Relaxed structures: P63/mmc TaS2(0001) on Cmc21 Sr2Nb2O7(010)

10 cells of TaS2(0001) on 4 of Sr2Nb2O7(010), with [1-100] along [001]; the film is strained by −0.7% and −4.6% in the plane and +2.2% along its normal. The learned potential PET-MAD placed the film on the substrate, for up to three pairs of terminations. DFT then relaxed up to 6 Å on each side of the interface, with the rest of the substrate held and the rest of the film rigid, and the same atoms of each slab alone.

The interface (32 Nb, 112 O, 40 S, 32 Sr and 20 Ta atoms), relaxed in r2SCAN+rVV10:
236
Lattice="0 5.7132 0 -15.8437 0 0 0 0 50.4" pbc="T T F"
O -15.841 1.044 6.86
O -11.88 1.044 6.86
O -7.919 1.044 6.86
O -3.958 1.044 6.86
O -15.841 3.892 7.237
O -11.88 3.892 7.237
O -7.919 3.892 7.237
O -3.958 3.892 7.237
Sr -13.861 2.408 7.549
Sr -9.9 2.408 7.549
Sr -5.94 2.408 7.549
Sr -1.979 2.408 7.549
Nb -15.839 5.456 8.131
Nb -11.878 5.456 8.131
Nb -7.917 5.456 8.131
Nb -3.957 5.456 8.131
O -13.861 5.666 8.513
O -9.9 5.666 8.513
O -5.94 5.666 8.513
O -1.979 5.666 8.513
O -15.842 1.749 9.54
O -11.881 1.749 9.54
O -7.92 1.749 9.54
O -3.959 1.749 9.54
O -15.842 4.607 10.085
O -11.881 4.607 10.085
O -7.92 4.607 10.085
O -3.959 4.607 10.085
Nb -15.832 2.877 10.996
Nb -11.871 2.877 10.996
Nb -7.91 2.877 10.996
Nb -3.949 2.877 10.996
Sr -13.858 0.021 11.148
Sr -9.897 0.021 11.148
Sr -5.936 0.021 11.148
Sr -1.975 0.021 11.148
O -13.862 2.993 11.23
O -9.901 2.993 11.23
O -5.94 2.993 11.23
O -1.979 2.993 11.23
O -11.883 1.424 12.337
O -7.922 1.424 12.337
O -3.961 1.424 12.337
O 0 1.424 12.337
O -11.883 4.28 12.753
O -7.922 4.28 12.753
O -3.961 4.28 12.753
O 0 4.28 12.753
O -13.863 0.142 13.848
O -9.902 0.142 13.848
O -5.941 0.142 13.848
O -1.98 0.142 13.848
Sr -13.863 2.875 13.922
Sr -9.902 2.875 13.922
Sr -5.941 2.875 13.922
Sr -1.98 2.875 13.922
Nb -11.883 0.006 14.099
Nb -7.922 0.006 14.099
Nb -3.961 0.006 14.099
Nb 0 0.006 14.099
O -11.883 1.74 15.017
O -7.922 1.74 15.017
O -3.961 1.74 15.017
O 0 1.74 15.017
O -11.883 4.558 15.519
O -7.922 4.558 15.519
O -3.961 4.558 15.519
O 0 4.558 15.519
O -13.863 2.883 16.572
O -9.902 2.883 16.572
O -5.941 2.883 16.572
O -1.98 2.883 16.572
Nb -11.883 2.689 16.874
Nb -7.922 2.689 16.874
Nb -3.961 2.689 16.874
Nb 0 2.689 16.874
O -11.883 1.18 17.886
O -7.922 1.18 17.886
O -3.961 1.18 17.886
O 0 1.18 17.886
Sr -13.863 5.352 18.042
Sr -9.902 5.352 18.042
Sr -5.941 5.352 18.042
Sr -1.98 5.352 18.042
O -11.883 3.9 18.287
O -7.922 3.9 18.287
O -3.961 3.9 18.287
O 0 3.9 18.287
O -13.863 1.043 20.128
O -9.902 1.043 20.128
O -5.941 1.043 20.128
O -1.98 1.043 20.128
Sr -11.883 2.495 20.374
Sr -7.922 2.495 20.374
Sr -3.961 2.495 20.374
Sr 0 2.495 20.374
O -13.863 4.036 20.53
O -9.902 4.036 20.53
O -5.941 4.036 20.53
O -1.98 4.036 20.53
Nb -13.863 5.546 21.542
Nb -9.902 5.546 21.542
Nb -5.941 5.546 21.542
Nb -1.98 5.546 21.542
O -11.883 0.026 21.844
O -7.922 0.026 21.844
O -3.961 0.026 21.844
O 0 0.026 21.844
O -13.863 1.701 22.896
O -9.902 1.701 22.896
O -5.941 1.701 22.896
O -1.98 1.701 22.896
O -13.863 4.597 23.399
O -9.902 4.597 23.399
O -5.941 4.597 23.399
O -1.98 4.597 23.399
Nb -13.863 2.863 24.317
Nb -9.902 2.863 24.317
Nb -5.941 2.863 24.317
Nb -1.98 2.863 24.317
Sr -11.883 0.018 24.494
Sr -7.922 0.018 24.494
Sr -3.961 0.018 24.494
Sr 0 0.018 24.494
O -11.883 2.998 24.568
O -7.922 2.998 24.568
O -3.961 2.998 24.568
O 0 2.998 24.568
O -13.863 1.424 25.663
O -9.902 1.424 25.663
O -5.941 1.424 25.663
O -1.98 1.424 25.663
O -13.863 4.28 26.079
O -9.902 4.28 26.079
O -5.941 4.28 26.079
O -1.98 4.28 26.079
O -11.883 0.219 27.129
O -3.96 0.219 27.129
O -7.922 0.053 27.231
O 0 0.074 27.227
Sr -7.922 2.887 27.244
Sr 0 2.885 27.249
Sr -11.875 2.889 27.293
Sr -3.968 2.889 27.293
Nb -13.847 0.027 27.408
Nb -9.914 0.018 27.421
Nb -5.929 0.018 27.421
Nb -1.996 0.027 27.408
O -13.9 1.739 28.339
O -9.853 1.739 28.342
O -5.99 1.739 28.341
O -1.943 1.739 28.339
O -13.701 4.587 28.845
O -10.116 4.567 28.835
O -5.727 4.567 28.835
O -2.142 4.587 28.845
O -11.881 2.647 29.918
O -3.962 2.646 29.918
O 0 2.949 29.883
O -7.921 3.034 29.919
Nb -13.861 2.646 30.266
Nb -9.886 2.65 30.263
Nb -5.957 2.65 30.263
Nb -1.982 2.646 30.266
Sr -11.884 5.402 30.809
Sr -3.959 5.402 30.809
Sr 0 5.288 30.988
O -13.938 1.11 31.21
O -9.796 1.097 31.179
O -6.046 1.097 31.179
O -1.904 1.109 31.21
Sr -7.921 5.222 31.403
O -13.802 3.96 31.528
O -2.041 3.96 31.528
O -10.017 3.932 31.558
O -5.826 3.932 31.558
S -14.246 2.576 34.178
S -11.069 2.594 34.185
S -7.912 2.594 34.199
S -4.754 2.594 34.184
S -1.577 2.576 34.177
S -15.833 5.446 34.201
S -12.653 5.463 34.205
S -3.17 5.463 34.205
S -9.487 5.471 34.252
S -6.336 5.471 34.251
Ta -15.833 1.658 35.772
Ta -12.658 1.675 35.779
Ta -9.508 1.673 35.804
Ta -6.315 1.674 35.804
Ta -3.165 1.675 35.778
Ta -14.232 4.437 35.762
Ta -7.911 4.449 35.818
Ta -1.591 4.437 35.762
Ta -11.086 4.451 35.789
Ta -4.737 4.452 35.788
S -15.834 5.45 37.309
S -12.677 5.465 37.333
S -3.146 5.465 37.333
S -14.255 2.589 37.373
S -11.088 2.598 37.394
S -7.911 2.587 37.399
S -4.735 2.598 37.393
S -1.569 2.589 37.373
S -9.503 5.464 37.359
S -6.32 5.465 37.358
S -14.249 0.775 40.329
S -11.08 0.775 40.329
S -7.912 0.775 40.329
S -4.743 0.775 40.329
S -1.574 0.775 40.329
S -15.834 3.631 40.329
S -12.665 3.631 40.329
S -9.496 3.631 40.329
S -6.327 3.631 40.329
S -3.159 3.631 40.329
Ta -15.836 1.74 41.905
Ta -12.667 1.74 41.905
Ta -9.498 1.74 41.905
Ta -6.33 1.74 41.905
Ta -3.161 1.74 41.905
Ta -14.252 4.596 41.905
Ta -11.083 4.596 41.905
Ta -7.914 4.596 41.905
Ta -4.745 4.596 41.905
Ta -1.577 4.596 41.905
S -14.252 0.772 43.491
S -11.083 0.772 43.491
S -7.915 0.772 43.491
S -4.746 0.772 43.491
S -1.577 0.772 43.491
S -15.837 3.628 43.491
S -12.668 3.628 43.491
S -9.499 3.628 43.491
S -6.33 3.628 43.491
S -3.162 3.628 43.491

The strained slab of P63/mmc TaS2(0001) alone (40 S and 20 Ta atoms), relaxed in r2SCAN+rVV10:
60
Lattice="0 5.7132 0 -15.8437 0 0 0 0 22.4" pbc="T T F"
S -14.25 2.605 6.558
S -11.081 2.605 6.558
S -7.913 2.605 6.558
S -4.744 2.605 6.558
S -1.575 2.605 6.558
S -15.834 5.462 6.557
S -12.666 5.462 6.558
S -9.497 5.462 6.558
S -6.328 5.462 6.558
S -3.16 5.462 6.557
Ta -15.834 1.639 8.14
Ta -12.665 1.64 8.14
Ta -9.497 1.64 8.14
Ta -6.328 1.64 8.14
Ta -3.159 1.639 8.14
Ta -14.249 4.496 8.14
Ta -11.081 4.496 8.14
Ta -7.912 4.496 8.14
Ta -4.744 4.497 8.14
Ta -1.575 4.497 8.14
S -14.25 2.604 9.715
S -11.081 2.605 9.716
S -7.913 2.605 9.716
S -4.744 2.605 9.715
S -1.575 2.605 9.715
S -15.834 5.461 9.716
S -12.666 5.461 9.716
S -9.497 5.461 9.716
S -6.328 5.461 9.716
S -3.159 5.461 9.716
S -14.252 0.69 12.692
S -11.083 0.69 12.692
S -7.914 0.69 12.692
S -4.746 0.69 12.692
S -1.577 0.69 12.692
S -15.836 3.547 12.692
S -12.668 3.547 12.692
S -9.499 3.547 12.692
S -6.33 3.547 12.692
S -3.161 3.547 12.692
Ta -15.839 1.655 14.268
Ta -12.67 1.655 14.268
Ta -9.501 1.655 14.268
Ta -6.332 1.655 14.268
Ta -3.164 1.655 14.268
Ta -14.254 4.512 14.268
Ta -11.085 4.512 14.268
Ta -7.917 4.512 14.268
Ta -4.748 4.512 14.268
Ta -1.579 4.512 14.268
S -14.255 0.688 15.855
S -11.086 0.688 15.855
S -7.917 0.688 15.855
S -4.749 0.688 15.855
S -1.58 0.688 15.855
S -15.839 3.544 15.855
S -12.67 3.544 15.855
S -9.502 3.544 15.855
S -6.333 3.544 15.855
S -3.164 3.544 15.855
